Relaxed crystal structures

CaI2·2H2O (C2/m), relaxed in r2SCAN+rVV10:
{"group": "C2/m", "cell": {"a": 8.577, "b": 9.366, "c": 4.432, "beta": 97.47}, "sites": [["Ca", "2a", 0, 0, 0], ["O", "4g", 0, 0.2458, 0], ["H", "8j", 0.0679, 0.3085, 0.1341], ["I", "4i", 0.2598, 0, 0.5565]]}

Ca3AsI3 (I4132), relaxed in r2SCAN+rVV10:
{"group": "I4_132", "cell": {"a": 12.369}, "sites": [["Ca", "24g", 0.125, 0.1104, 0.3604], ["As", "8a", 0.125, 0.125, 0.125], ["I", "24h", 0.125, 0.3797, 0.8703]]}

Ca3SbI3 (I4132), relaxed in r2SCAN+rVV10:
{"group": "I4_132", "cell": {"a": 12.67}, "sites": [["Ca", "24g", 0.125, 0.1172, 0.3672], ["Sb", "8a", 0.125, 0.125, 0.125], ["I", "24h", 0.125, 0.3787, 0.8713]]}

Ca3PI3 (I4132), relaxed in r2SCAN+rVV10:
{"group": "I4_132", "cell": {"a": 12.262}, "sites": [["Ca", "24g", 0.125, 0.1083, 0.3583], ["P", "8a", 0.125, 0.125, 0.125], ["I", "24h", 0.125, 0.3803, 0.8697]]}

CaLaI5 (Cmcm), relaxed in r2SCAN+rVV10:
{"group": "Cmcm", "cell": {"a": 4.433, "b": 14.225, "c": 18.16}, "sites": [["Ca", "4a", 0, 0, 0], ["La", "4c", 0, 0.4845, 0.25], ["I", "4c", 0, 0.826, 0.25], ["I", "8f", 0, 0.1047, 0.1492], ["I", "8f", 0, 0.3791, 0.0726]]}
